Relaxed surfaces of Ta (P2/m)

Miller indices refer to the conventional cell with roughly a = 16.3 Å, b = 4.7 Å, c = 2.9 Å, beta = 90.1°. A slab's termination, or an adsorbate's site, needn't be the most stable one. Unless it was free, the lattice is the bulk crystal's, which may come from another functional.

A (010) slab (Ta36), relaxed in r2SCAN with the first 12 atoms held:
36
Lattice="2.8645 0 0 -0.1086 16.3217 0 0 0 26.5336" pbc="T T F"
Ta 0 0 12.103
Ta 0.92 2.712 12.103
Ta 1.976 5.429 12.103
Ta 1.378 8.161 12.103
Ta 0.779 10.893 12.103
Ta 1.836 13.61 12.103
Ta 1.903 1.357 14.43
Ta -0.026 4.023 14.43
Ta 0.526 6.795 14.43
Ta 2.229 9.527 14.43
Ta 2.781 12.299 14.43
Ta 0.853 14.965 14.43
Ta 0 0 7.537
Ta 0.857 2.686 7.542
Ta 1.899 13.636 7.542
Ta 1.936 5.383 7.55
Ta 1.378 8.161 7.569
Ta 0.82 10.939 7.55
Ta 1.887 1.35 9.773
Ta 2.786 4.012 9.777
Ta 0.498 6.778 9.753
Ta 2.258 9.543 9.753
Ta -0.031 12.309 9.777
Ta 0.869 14.972 9.773
Ta 1.378 8.161 16.727
Ta 0 0 16.764
Ta 0.94 2.71 16.757
Ta 2.001 5.428 16.801
Ta 0.755 10.894 16.801
Ta 1.816 13.612 16.757
Ta 1.903 1.368 18.983
Ta 0.059 4.008 19.009
Ta 0.59 6.843 18.973
Ta 2.166 9.479 18.973
Ta 2.697 12.313 19.009
Ta 0.853 14.953 18.983

A (111) slab (Ta60), relaxed in r2SCAN:
60
Lattice="5.4644 0 0 1.4446 16.4896 0 0 0 26.3447" pbc="T T F"
Ta 2.53 5.863 7.643
Ta 4.984 4.544 7.89
Ta 5.207 7.345 7.909
Ta 1.986 3.148 8.098
Ta 4.49 1.772 8.272
Ta 1.484 0.393 8.447
Ta 2.278 8.456 8.399
Ta 5.404 15.5 8.623
Ta 2.411 14.106 8.797
Ta 4.913 12.801 8.939
Ta 4.588 9.945 9.1
Ta 1.851 11.222 9.229
Ta 1.039 5.61 9.917
Ta 3.475 4.144 10.21
Ta 3.755 6.958 10.153
Ta 0.484 2.787 10.413
Ta 2.969 1.397 10.59
Ta 5.455 0.011 10.775
Ta 6.173 8.277 10.751
Ta 3.925 15.093 10.942
Ta 6.414 13.707 11.111
Ta 3.425 12.343 11.275
Ta 3.111 9.566 11.43
Ta 5.856 10.905 11.59
Ta 4.986 5.27 12.337
Ta 2.249 6.611 12.514
Ta 1.946 3.81 12.622
Ta 4.438 2.45 12.813
Ta 1.482 1.054 12.996
Ta 4.685 7.898 13.172
Ta 5.407 16.142 13.172
Ta 2.424 14.741 13.348
Ta 4.933 13.346 13.532
Ta 1.96 11.986 13.723
Ta 1.657 9.185 13.83
Ta 4.385 10.525 14.007
Ta 3.514 4.891 14.755
Ta 0.795 6.229 14.915
Ta 0.481 3.452 15.069
Ta 2.956 2.088 15.233
Ta 5.446 0.703 15.402
Ta 3.197 7.519 15.594
Ta 3.915 15.784 15.569
Ta 6.402 14.398 15.755
Ta 3.422 13.008 15.932
Ta 5.896 11.651 16.135
Ta 5.615 8.838 16.192
Ta 2.867 10.186 16.428
Ta 2.055 4.573 17.115
Ta 4.782 5.85 17.244
Ta 4.457 2.994 17.406
Ta 1.495 1.689 17.547
Ta 3.967 0.295 17.722
Ta 1.627 7.339 17.946
Ta 2.422 15.402 17.897
Ta 4.88 14.023 18.073
Ta 1.92 12.647 18.247
Ta 4.164 8.451 18.436
Ta 4.386 11.251 18.455
Ta 1.376 9.932 18.702

A (100) slab (Ta24), relaxed in r2SCAN:
24
Lattice="2.8645 0 0 0 9.3069 0 0 0 31.2217" pbc="T T F"
Ta 0.029 0 7.771
Ta 0.966 2.265 8.914
Ta 0.966 7.042 8.914
Ta 1.891 4.653 10.173
Ta 1.916 0 10.291
Ta 2.863 2.353 11.546
Ta 2.863 6.954 11.546
Ta 0.941 0 12.923
Ta 0.95 4.653 12.902
Ta 1.907 2.338 14.25
Ta 1.907 6.969 14.25
Ta 2.856 0 15.62
Ta 0.009 4.653 15.601
Ta 0.958 2.315 16.972
Ta 0.958 6.991 16.972
Ta 1.915 0 18.32
Ta 1.923 4.653 18.299
Ta 0.001 2.301 19.675
Ta 0.001 7.006 19.675
Ta 0.948 4.653 20.931
Ta 0.973 0 21.049
Ta 1.898 2.388 22.308
Ta 1.898 6.919 22.308
Ta 2.835 4.653 23.451

A (510) slab (Ta96), relaxed in r2SCAN:
96
Lattice="2.8645 0 0 -0.2173 56.8422 0 0 0 25.5895" pbc="T T F"
Ta 2.841 0.094 7.737
Ta 1.894 31.193 7.767
Ta 1.78 2.63 7.923
Ta 0.855 33.727 7.95
Ta 0.868 5.302 8.169
Ta -0.03 36.42 8.175
Ta 2.804 7.999 8.365
Ta 1.923 39.107 8.358
Ta 1.921 10.668 8.579
Ta 0.871 41.77 8.567
Ta 0.834 13.334 8.794
Ta 1.167 44.639 8.792
Ta 1.271 16.149 8.969
Ta 2.159 47.258 9.054
Ta 2.27 18.723 9.157
Ta 0.54 21.388 9.344
Ta 0.446 49.888 9.317
Ta 0.039 24.182 9.456
Ta 0.027 52.659 9.451
Ta 1.893 26.752 9.61
Ta 0.857 29.502 9.742
Ta 1.581 55.216 9.678
Ta 0.859 1.094 10.059
Ta -0.067 32.19 10.081
Ta 2.756 3.768 10.278
Ta 1.846 34.892 10.286
Ta 1.837 6.464 10.487
Ta 0.934 37.597 10.483
Ta 0.914 9.162 10.692
Ta 0.005 40.277 10.686
Ta -0.001 11.845 10.913
Ta 2.003 43.01 10.854
Ta 2.019 14.565 11.106
Ta 0.312 45.713 11.161
Ta 0.424 17.239 11.347
Ta 1.223 48.384 11.42
Ta 1.318 19.913 11.474
Ta 2.19 22.609 11.646
Ta 2.111 51.072 11.661
Ta 0.854 25.296 11.844
Ta -0.022 27.987 11.927
Ta 0.703 53.715 11.951
Ta 2.582 56.389 12.185
Ta 1.851 30.621 12.251
Ta 1.824 2.21 12.48
Ta 0.869 33.323 12.479
Ta 0.862 4.9 12.701
Ta -0.041 36.049 12.693
Ta 2.797 7.61 12.897
Ta 1.893 38.759 12.889
Ta 1.886 10.336 13.111
Ta 0.932 41.45 13.11
Ta 0.905 13.038 13.338
Ta -0.044 44.112 13.405
Ta 1.836 46.786 13.638
Ta 2.778 15.672 13.663
Ta 1.902 18.363 13.746
Ta 0.565 21.05 13.944
Ta 0.428 49.429 13.929
Ta 1.437 23.747 14.115
Ta 2.331 26.42 14.242
Ta 1.315 52.117 14.169
Ta 2.227 54.788 14.429
Ta 0.737 29.094 14.484
Ta 0.753 0.649 14.736
Ta -0.108 31.815 14.676
Ta 2.751 3.382 14.904
Ta 1.842 34.497 14.898
Ta 1.822 6.063 15.107
Ta 0.919 37.195 15.102
Ta 0.909 8.767 15.304
Ta 0 39.891 15.312
Ta -0.042 11.469 15.508
Ta 1.896 42.565 15.531
Ta 1.899 14.158 15.847
Ta 0.958 45.286 15.912
Ta 0.862 16.907 15.979
Ta 2.716 19.477 16.133
Ta 2.511 47.842 16.139
Ta 2.216 22.271 16.246
Ta 2.093 50.614 16.272
Ta 0.486 24.936 16.433
Ta 0.38 53.244 16.536
Ta 1.485 27.511 16.62
Ta 1.922 30.325 16.796
Ta 1.371 55.863 16.798
Ta 1.885 1.89 17.023
Ta 0.835 32.991 17.01
Ta 0.833 4.552 17.232
Ta -0.048 35.66 17.224
Ta 2.786 7.24 17.415
Ta 1.888 38.358 17.421
Ta 1.901 9.932 17.64
Ta 0.976 41.03 17.667
Ta 0.862 12.466 17.822
Ta -0.085 43.565 17.852

A (311) slab (Ta60), relaxed in r2SCAN:
60
Lattice="5.4644 0 0 -1.0166 17.8496 0 0 0 26.2733" pbc="T T F"
Ta 3.59 13.15 7.802
Ta 0.914 14.156 8.14
Ta 3.942 15.691 8.262
Ta 1.421 17.02 8.457
Ta -0.017 0.579 8.625
Ta -0.433 10.919 8.749
Ta 2.997 1.962 8.783
Ta 0.534 3.347 8.933
Ta 3.523 4.755 9.129
Ta 1.005 6.079 9.265
Ta 4.109 7.595 9.38
Ta 2.129 11.863 9.686
Ta 1.23 8.894 9.876
Ta -0.55 13.188 10.26
Ta 2.438 14.627 10.392
Ta -0.029 16.042 10.583
Ta 2.943 17.431 10.753
Ta 1.501 0.991 10.925
Ta 3.729 9.849 10.886
Ta 4.487 2.396 11.085
Ta 1.995 3.794 11.262
Ta 4.992 5.164 11.43
Ta 2.551 6.66 11.49
Ta 0.667 10.913 11.888
Ta -0.2 7.868 12.116
Ta 3.382 12.164 12.495
Ta 0.974 13.652 12.653
Ta 3.943 15.016 12.78
Ta 1.467 16.427 12.962
Ta 0 0 13.137
Ta 2.224 8.925 13.137
Ta 2.981 1.423 13.311
Ta 0.505 2.834 13.493
Ta 3.473 4.198 13.621
Ta 1.066 5.685 13.778
Ta 4.648 9.981 14.158
Ta 3.78 6.936 14.386
Ta 1.896 11.19 14.783
Ta -0.544 12.686 14.843
Ta 2.453 14.055 15.011
Ta -0.04 15.453 15.188
Ta 2.947 16.858 15.348
Ta 0.719 8 15.387
Ta 1.504 0.419 15.52
Ta 4.477 1.808 15.69
Ta 2.009 3.222 15.881
Ta 4.998 4.662 16.013
Ta 3.218 8.956 16.398
Ta 2.319 5.986 16.587
Ta 0.339 10.255 16.894
Ta 3.443 11.77 17.008
Ta 0.925 13.094 17.145
Ta 3.914 14.502 17.34
Ta 4.881 6.93 17.524
Ta 1.451 15.888 17.491
Ta 4.465 17.27 17.648
Ta 3.027 0.83 17.816
Ta 0.506 2.158 18.011
Ta 3.534 3.694 18.134
Ta 0.858 4.7 18.471

A (211) slab (Ta60), relaxed in r2SCAN with the first 23 atoms held:
60
Lattice="5.4644 0 0 -2.5182 17.009 0 0 0 25.7451" pbc="T T F"
Ta 3.47 4.197 10.944
Ta 1.036 5.683 10.874
Ta 2.464 14.187 10.95
Ta 0 0 10.961
Ta 2.979 1.415 10.958
Ta 0.482 2.822 10.973
Ta 1.91 11.326 11.049
Ta -0.523 12.812 10.979
Ta -0.033 15.594 10.964
Ta 3.759 6.99 11.273
Ta 0.722 8.161 12.132
Ta 3.15 9.333 12.99
Ta -0.465 4.997 13.215
Ta 1.477 0.728 13.299
Ta 4.445 2.136 13.314
Ta 1.968 3.511 13.284
Ta 3.439 12.125 13.319
Ta 0.963 13.5 13.29
Ta -1.534 14.908 13.305
Ta 1.445 16.323 13.302
Ta 0.409 10.639 13.389
Ta 2.257 6.303 13.614
Ta -0.779 7.475 14.472
Ta 3.7 9.546 7.703
Ta 0.667 10.779 8.495
Ta 2.598 6.315 8.646
Ta 1.504 0.71 8.726
Ta 4.484 2.097 8.712
Ta 2.002 3.502 8.716
Ta -0.486 4.845 8.704
Ta 3.409 12.01 8.742
Ta 0.922 13.586 8.678
Ta -1.545 14.922 8.712
Ta 1.445 16.295 8.715
Ta -0.266 7.71 8.959
Ta 2.222 8.821 9.78
Ta -0.845 10.016 10.639
Ta 1.679 8.659 15.328
Ta 5.448 0.042 15.628
Ta 2.956 1.438 15.634
Ta 0.476 2.821 15.639
Ta 3.492 4.31 15.59
Ta 1.93 11.444 15.642
Ta -0.545 12.823 15.621
Ta 2.428 14.231 15.636
Ta -0.05 15.636 15.626
Ta -1.095 9.952 15.769
Ta 0.782 5.624 15.937
Ta 3.23 6.877 16.859
Ta 0.208 7.953 17.525
Ta 1.997 3.563 17.806
Ta 1.488 0.73 17.876
Ta 4.452 2.102 17.894
Ta 0.442 10.776 17.898
Ta 3.416 12.154 17.872
Ta 0.911 13.554 17.878
Ta -1.544 14.958 17.88
Ta 1.445 16.345 17.877
Ta -0.66 4.761 18.004
Ta 2.864 9.415 17.97

A (510) slab (Ta48), relaxed in r2SCAN with the first 18 atoms held:
48
Lattice="2.8645 0 0 -0.1086 28.4211 0 0 0 25.3267" pbc="T T F"
Ta 1.794 19.676 10.8
Ta 0.811 22.359 11.027
Ta 2.73 25.017 11.29
Ta 1.868 27.729 11.475
Ta 0.526 1.997 11.693
Ta 1.378 4.687 11.911
Ta 2.229 7.376 12.129
Ta 0.779 10.065 12.347
Ta 2.781 12.777 12.532
Ta 1.836 15.435 12.795
Ta 0.853 18.118 13.022
Ta 2.756 20.802 13.247
Ta 1.794 23.486 13.473
Ta 0.811 26.169 13.7
Ta 2.839 0.405 13.963
Ta 1.976 3.118 14.147
Ta 0.526 5.807 14.365
Ta 1.378 8.496 14.583
Ta 1.874 7.861 7.649
Ta 0.806 10.445 7.801
Ta 2.782 13.157 8.016
Ta 1.801 15.834 8.231
Ta 0.83 18.513 8.474
Ta 2.723 21.203 8.689
Ta 1.802 23.868 8.93
Ta 0.685 26.538 9.177
Ta 1.349 0.92 9.312
Ta 2.3 3.525 9.527
Ta 0.643 6.225 9.634
Ta 2.779 8.967 9.908
Ta 1.816 11.623 10.124
Ta 0.852 14.3 10.356
Ta 2.754 16.982 10.576
Ta 2.302 11.172 14.792
Ta 0.718 13.862 15.054
Ta 2.739 16.589 15.219
Ta 1.79 19.259 15.417
Ta 0.878 21.962 15.702
Ta 2.676 24.673 15.853
Ta 1.814 27.322 16.046
Ta 0.949 1.6 16.29
Ta 2.783 4.195 16.551
Ta 2.15 6.981 16.687
Ta 0.449 9.653 16.932
Ta 1.47 12.248 17.169
Ta 1.868 15.092 17.341
Ta 0.834 17.754 17.555
Ta 2.715 20.305 17.703

A (410) slab (Ta48), relaxed in r2SCAN:
48
Lattice="2.8645 0 0 -0.1086 24.7562 0 0 0 27.0853" pbc="T T F"
Ta 0.055 0.96 7.647
Ta 1.942 3.483 8.078
Ta 1.855 15.955 8.131
Ta 0.786 18.5 8.549
Ta 0.887 6.106 8.569
Ta 1.297 8.902 9.038
Ta -0.037 21.149 8.979
Ta 1.755 23.84 9.417
Ta 2.236 11.479 9.472
Ta 0.575 14.139 9.902
Ta 0.973 1.747 10.038
Ta 0.037 4.395 10.524
Ta 2.749 16.824 10.513
Ta 2.063 7.09 10.978
Ta 1.804 19.446 10.977
Ta 0.849 22.085 11.437
Ta 0.452 9.751 11.497
Ta 1.344 12.372 11.95
Ta 2.746 24.714 12.017
Ta 1.934 2.647 12.541
Ta 2.17 15.005 12.546
Ta 0.763 17.648 13.048
Ta 0.965 5.302 13.062
Ta -0.087 20.349 13.475
Ta -0.022 7.906 13.611
Ta 1.993 10.607 14.037
Ta 1.791 22.953 14.023
Ta 0.931 0.852 14.544
Ta 0.586 13.25 14.539
Ta 0.01 3.541 15.069
Ta 1.411 15.883 15.135
Ta 1.907 6.17 15.649
Ta 2.303 18.504 15.589
Ta 0.952 8.809 16.108
Ta 0.693 21.165 16.108
Ta 0.007 11.431 16.572
Ta 2.719 23.86 16.561
Ta 1.892 1.752 17.047
Ta 2.181 14.116 17.183
Ta 0.519 16.776 17.613
Ta 1.001 4.415 17.669
Ta 1.459 19.353 18.047
Ta 2.793 7.106 18.106
Ta 1.97 9.755 18.536
Ta 1.869 22.149 18.516
Ta 0.922 0.016 19.007
Ta 0.9 12.3 18.954
Ta 2.809 2.539 19.439

A (40-1) slab (Ta60), relaxed in r2SCAN with the first 23 atoms held:
60
Lattice="4.6534 0 0 0 20.0046 0 0 0 25.733" pbc="T T F"
Ta 2.327 0.015 10.924
Ta 0 1.632 10.937
Ta 0 11.568 10.878
Ta 2.327 3.306 10.956
Ta 0 4.969 10.956
Ta 2.327 6.632 10.956
Ta 0 8.306 10.975
Ta 2.327 9.922 10.988
Ta 0 18.374 11.033
Ta 2.327 13.521 11.272
Ta 0 15.799 12.124
Ta 2.327 18.077 12.977
Ta 0 13.224 13.215
Ta 2.327 1.672 13.261
Ta 0 3.288 13.274
Ta 2.327 4.962 13.293
Ta 0 6.625 13.293
Ta 2.327 8.288 13.293
Ta 0 9.962 13.312
Ta 2.327 11.578 13.325
Ta 0 0.026 13.37
Ta 2.327 15.177 13.609
Ta 0 17.455 14.461
Ta 0 12.69 7.663
Ta 2.327 14.713 8.392
Ta 2.327 1.646 8.719
Ta 0 3.34 8.731
Ta 2.327 4.973 8.716
Ta 0 6.684 8.726
Ta 2.327 8.285 8.728
Ta 0 9.95 8.684
Ta 0 16.722 8.742
Ta 2.327 18.4 8.664
Ta 0 19.957 8.681
Ta 2.327 11.854 8.939
Ta 0 14.167 9.829
Ta 2.327 16.449 10.587
Ta 2.327 19.716 15.37
Ta 0 1.668 15.644
Ta 2.327 3.276 15.61
Ta 0 4.93 15.622
Ta 2.327 6.605 15.632
Ta 0 8.272 15.624
Ta 2.327 9.933 15.632
Ta 0 11.609 15.647
Ta 2.327 13.244 15.65
Ta 0 14.886 15.571
Ta 2.327 16.838 15.972
Ta 0 19.176 16.873
Ta 2.327 1.338 17.568
Ta 0 3.27 17.821
Ta 2.327 4.874 17.844
Ta 0 6.579 17.847
Ta 0 16.565 17.793
Ta 2.327 8.252 17.862
Ta 0 9.889 17.854
Ta 2.327 11.613 17.851
Ta 0 13.269 17.882
Ta 2.327 14.863 17.893
Ta 2.327 18.355 18.191

A (120) slab (Ta60), relaxed in r2SCAN with the first 22 atoms held:
60
Lattice="2.8645 0 0 -0.2173 32.9735 0 0 0 26.2244" pbc="T T F"
Ta 0 0 11.098
Ta 0.853 15.144 11.289
Ta 1.728 30.289 11.481
Ta 2.781 12.504 11.666
Ta 0.671 27.599 11.864
Ta 2.229 9.76 12.057
Ta 1.269 24.894 12.25
Ta 0.526 7.055 12.442
Ta 1.868 22.19 12.635
Ta -0.026 4.311 12.834
Ta 0.811 19.5 13.019
Ta 1.903 1.671 13.21
Ta -0.109 16.815 13.401
Ta 0.744 31.959 13.593
Ta 1.836 14.131 13.784
Ta -0.192 29.319 13.969
Ta 0.779 11.44 14.168
Ta 2.121 26.575 14.36
Ta 1.378 8.736 14.553
Ta 0.418 23.871 14.746
Ta 1.976 6.032 14.939
Ta -0.134 21.126 15.137
Ta 2.15 9.04 7.644
Ta 1.127 24.217 7.865
Ta 0.554 6.502 7.969
Ta 1.815 21.523 8.162
Ta 0.076 3.651 8.317
Ta 0.765 18.831 8.506
Ta 1.905 1.046 8.705
Ta 2.731 16.183 8.89
Ta 0.757 31.316 9.092
Ta 1.877 13.517 9.215
Ta -0.135 28.728 9.41
Ta 0.649 10.807 9.499
Ta 2.168 25.941 9.739
Ta 1.345 8.115 10.002
Ta 0.277 23.218 10.177
Ta 2.003 5.375 10.292
Ta 2.683 20.442 10.542
Ta 0.947 2.683 10.725
Ta 1.77 17.82 10.916
Ta 0.928 3.337 15.305
Ta 1.805 18.495 15.509
Ta 2.856 0.669 15.696
Ta 0.887 15.805 15.877
Ta 1.68 30.955 16.033
Ta -0.05 13.134 16.234
Ta 0.716 28.262 16.487
Ta 2.098 10.387 16.73
Ta 1.359 25.495 16.768
Ta 0.6 7.719 16.968
Ta 1.891 22.794 17.145
Ta 0.052 4.949 17.344
Ta 0.809 20.128 17.539
Ta 1.879 2.328 17.699
Ta -0.088 17.454 17.9
Ta 0.751 32.599 18.085
Ta 1.891 14.761 18.265
Ta 2.53 30.062 18.386
Ta 0.864 12.193 18.567

A (50-1) slab (Ta60), relaxed in r2SCAN:
60
Lattice="4.6534 0 0 0 21.7865 0 0 0 25.0537" pbc="T T F"
Ta 0 12.33 7.687
Ta 2.327 14.058 7.839
Ta 2.327 10.795 7.871
Ta 0 9.05 8.029
Ta 2.327 7.404 8.145
Ta 0 5.766 8.312
Ta 0 16.718 8.407
Ta 2.327 4.021 8.491
Ta 0 2.352 8.6
Ta 2.327 0.757 8.74
Ta 2.327 18.906 8.866
Ta 0 20.878 8.984
Ta 0 14.237 9.693
Ta 2.327 16.191 9.804
Ta 2.327 12.591 10.002
Ta 0 10.949 10.082
Ta 2.327 9.273 10.206
Ta 0 7.596 10.38
Ta 0 18.526 10.382
Ta 2.327 5.929 10.509
Ta 0 4.238 10.648
Ta 2.327 2.584 10.834
Ta 2.327 20.846 10.886
Ta 0 0.977 11.054
Ta 0 16.136 11.787
Ta 2.327 18.083 11.941
Ta 2.327 14.494 12.117
Ta 0 12.859 12.262
Ta 2.327 11.155 12.379
Ta 0 9.487 12.527
Ta 0 20.38 12.527
Ta 2.327 7.819 12.675
Ta 0 6.115 12.792
Ta 2.327 4.48 12.937
Ta 2.327 0.891 13.113
Ta 0 2.837 13.267
Ta 0 17.996 14
Ta 2.327 16.389 14.22
Ta 2.327 19.914 14.167
Ta 0 14.736 14.405
Ta 2.327 13.044 14.544
Ta 0 0.448 14.672
Ta 0 11.378 14.674
Ta 2.327 9.7 14.848
Ta 0 8.025 14.972
Ta 2.327 6.382 15.051
Ta 2.327 2.783 15.25
Ta 0 4.736 15.361
Ta 0 19.882 16.07
Ta 2.327 0.067 16.188
Ta 2.327 18.217 16.313
Ta 0 16.622 16.454
Ta 0 2.255 16.646
Ta 2.327 14.953 16.563
Ta 0 13.208 16.742
Ta 2.327 11.569 16.909
Ta 0 9.924 17.025
Ta 2.327 4.916 17.215
Ta 2.327 8.179 17.183
Ta 0 6.644 17.367

A (410) slab (Ta48), relaxed in r2SCAN:
48
Lattice="2.8645 0 0 -0.1086 24.7562 0 0 0 28.1816" pbc="T T F"
Ta 0.953 1.84 7.667
Ta 2.839 4.362 8.111
Ta 1.966 6.989 8.611
Ta 0.863 9.623 9.092
Ta 1.001 22.135 9.105
Ta 2.689 24.706 9.478
Ta 1.298 12.415 9.598
Ta 1.895 2.595 10.064
Ta 2.306 14.963 10.106
Ta 0.954 5.263 10.553
Ta 0.599 17.56 10.559
Ta 2.664 20.33 10.886
Ta 0.039 7.906 11.047
Ta 2.064 10.596 11.508
Ta 1.809 22.932 11.517
Ta 0.939 0.818 12.068
Ta 0.464 13.241 12.085
Ta 0 3.476 12.573
Ta 1.361 15.878 12.573
Ta 2.229 18.517 13.03
Ta 1.916 6.149 13.07
Ta 0.719 21.141 13.54
Ta 0.955 8.799 13.575
Ta 2.728 23.834 14.02
Ta 0.028 11.419 14.161
Ta 1.909 1.698 14.606
Ta 2.037 14.112 14.642
Ta 0.949 4.348 15.112
Ta 0.527 16.736 15.151
Ta 0 7.02 15.609
Ta 1.395 19.374 15.609
Ta 1.926 9.678 16.113
Ta 2.292 22.012 16.097
Ta 0.947 12.32 16.664
Ta 0.692 24.657 16.673
Ta 2.825 2.59 17.134
Ta 0.092 14.923 17.296
Ta 1.911 5.233 17.629
Ta 2.157 17.693 17.623
Ta 0.969 7.901 18.118
Ta 0.45 20.289 18.076
Ta 1.458 22.838 18.584
Ta 0.067 10.547 18.704
Ta 2.002 0.873 19.09
Ta 1.755 13.117 19.076
Ta 0.898 3.507 19.571
Ta 0.025 6.134 20.071
Ta 1.912 8.656 20.515

A (130) slab (Ta84), relaxed in r2SCAN with the first 32 atoms held:
84
Lattice="2.8645 0 0 -0.3259 49.1858 0 0 0 25.582" pbc="T T F"
Ta 0.418 23.233 10.797
Ta 1.619 46.486 10.924
Ta -0.134 20.473 11.059
Ta 0.562 43.781 11.181
Ta 1.794 17.819 11.311
Ta 1.161 41.062 11.44
Ta 0.853 15.118 11.568
Ta 1.759 38.342 11.698
Ta 2.781 12.464 11.82
Ta 0.702 35.637 11.955
Ta 2.229 9.704 12.083
Ta -0.217 32.937 12.212
Ta 0.526 6.985 12.341
Ta 1.728 30.238 12.468
Ta -0.026 4.225 12.603
Ta 0.671 27.532 12.725
Ta 1.903 1.571 12.856
Ta 1.269 24.813 12.984
Ta 0.636 48.055 13.112
Ta 1.868 22.094 13.242
Ta -0.3 45.401 13.364
Ta 0.811 19.388 13.499
Ta 2.012 42.641 13.627
Ta -0.109 16.689 13.756
Ta 0.309 39.922 13.885
Ta 1.836 13.989 14.013
Ta -0.243 37.162 14.147
Ta 0.779 11.284 14.27
Ta 1.686 34.508 14.4
Ta 1.378 8.565 14.528
Ta 0.744 31.807 14.656
Ta 1.976 5.845 14.787
Ta 2.155 9.183 7.642
Ta 0.551 6.639 7.847
Ta -0.144 32.398 7.766
Ta 1.745 29.849 7.945
Ta 0.077 3.772 8.061
Ta 0.758 27.165 8.195
Ta 1.911 1.15 8.325
Ta 1.29 24.393 8.479
Ta 0.643 47.609 8.587
Ta 1.887 21.636 8.725
Ta 2.518 44.967 8.823
Ta 0.782 18.945 8.959
Ta 1.952 42.181 9.104
Ta 2.742 16.273 9.226
Ta 1.875 13.59 9.439
Ta 0.356 39.542 9.363
Ta 0.662 10.854 9.588
Ta -0.099 36.765 9.583
Ta 1.654 34.093 9.755
Ta 1.347 8.15 9.956
Ta 2.002 5.403 10.117
Ta 0.766 31.372 10.071
Ta -0.137 28.724 10.285
Ta 0.948 2.695 10.421
Ta 2.171 25.973 10.524
Ta 0.006 -0.001 10.663
Ta -0.133 29.163 14.912
Ta 0.93 3.138 15.026
Ta 2.166 26.415 15.186
Ta 2.858 0.455 15.292
Ta 0.421 23.657 15.451
Ta 1.571 46.941 15.499
Ta 2.643 20.908 15.638
Ta 0.602 44.226 15.826
Ta 1.779 18.251 15.959
Ta 1.253 41.451 15.973
Ta 0.836 15.503 16.122
Ta 1.777 38.734 16.224
Ta 2.737 12.887 16.358
Ta 0.676 36.047 16.493
Ta 2.175 10.093 16.611
Ta -0.2 33.367 16.753
Ta 0.576 7.454 16.863
Ta 1.767 30.699 17.008
Ta 0.052 4.649 17.141
Ta 0.739 28.011 17.259
Ta 1.874 2.021 17.373
Ta 1.302 25.244 17.49
Ta 0.641 48.484 17.626
Ta 1.855 22.448 17.763
Ta 2.409 45.939 17.811
Ta 0.571 19.91 17.956

A (31-1) slab (Ta60), relaxed in r2SCAN with the first 23 atoms held:
60
Lattice="5.4644 0 0 0.9027 17.9253 0 0 0 25.7451" pbc="T T F"
Ta 1.396 15.766 10.869
Ta 0.494 8.281 11.002
Ta 4.947 0.947 11.262
Ta 3.939 4.095 11.632
Ta 3.829 14.686 11.892
Ta 2.928 7.202 12.025
Ta 2.882 17.797 12.17
Ta 1.107 13.436 12.443
Ta 0.96 3.025 12.557
Ta 4.143 11.988 12.557
Ta 1.715 10.54 12.672
Ta 5.405 6.179 12.945
Ta 5.359 16.775 13.09
Ta 4.457 9.29 13.223
Ta 3.445 1.956 13.483
Ta 2.437 5.104 13.853
Ta 2.328 15.695 14.113
Ta 1.426 8.21 14.246
Ta 0.478 0.88 14.392
Ta 5.07 14.445 14.664
Ta 4.923 4.034 14.779
Ta 2.642 12.997 14.779
Ta 5.678 11.548 14.893
Ta 1.277 12.594 7.722
Ta 0.348 5.233 7.795
Ta 5.745 15.771 7.967
Ta 4.119 11.393 8.09
Ta 1.666 10.011 8.198
Ta 3.869 0.962 8.335
Ta 4.736 8.567 8.335
Ta 2.913 4.17 8.591
Ta 2.759 14.799 8.628
Ta 1.9 7.224 8.786
Ta 1.814 17.842 9.015
Ta 5.421 3.081 9.382
Ta 5.312 13.691 9.68
Ta 4.418 6.234 9.796
Ta 4.373 16.801 9.975
Ta 2.6 12.448 10.198
Ta 2.467 2.019 10.335
Ta 5.635 10.973 10.347
Ta 3.202 9.521 10.422
Ta 1.427 5.155 10.668
Ta 3.913 7.177 15.196
Ta 3.853 17.74 15.34
Ta 2.959 10.285 15.426
Ta 1.948 2.961 15.68
Ta 0.935 6.101 16.057
Ta 0.94 16.744 16.312
Ta 5.381 9.18 16.519
Ta 4.508 1.866 16.624
Ta 3.562 15.401 16.778
Ta 1.129 13.972 16.903
Ta 3.473 5.037 17.021
Ta 4.153 12.588 17.028
Ta 2.424 8.199 17.286
Ta 1.557 0.918 17.354
Ta 1.547 11.395 17.371
Ta 0.516 3.971 17.673
Ta 4.952 7.043 18.054
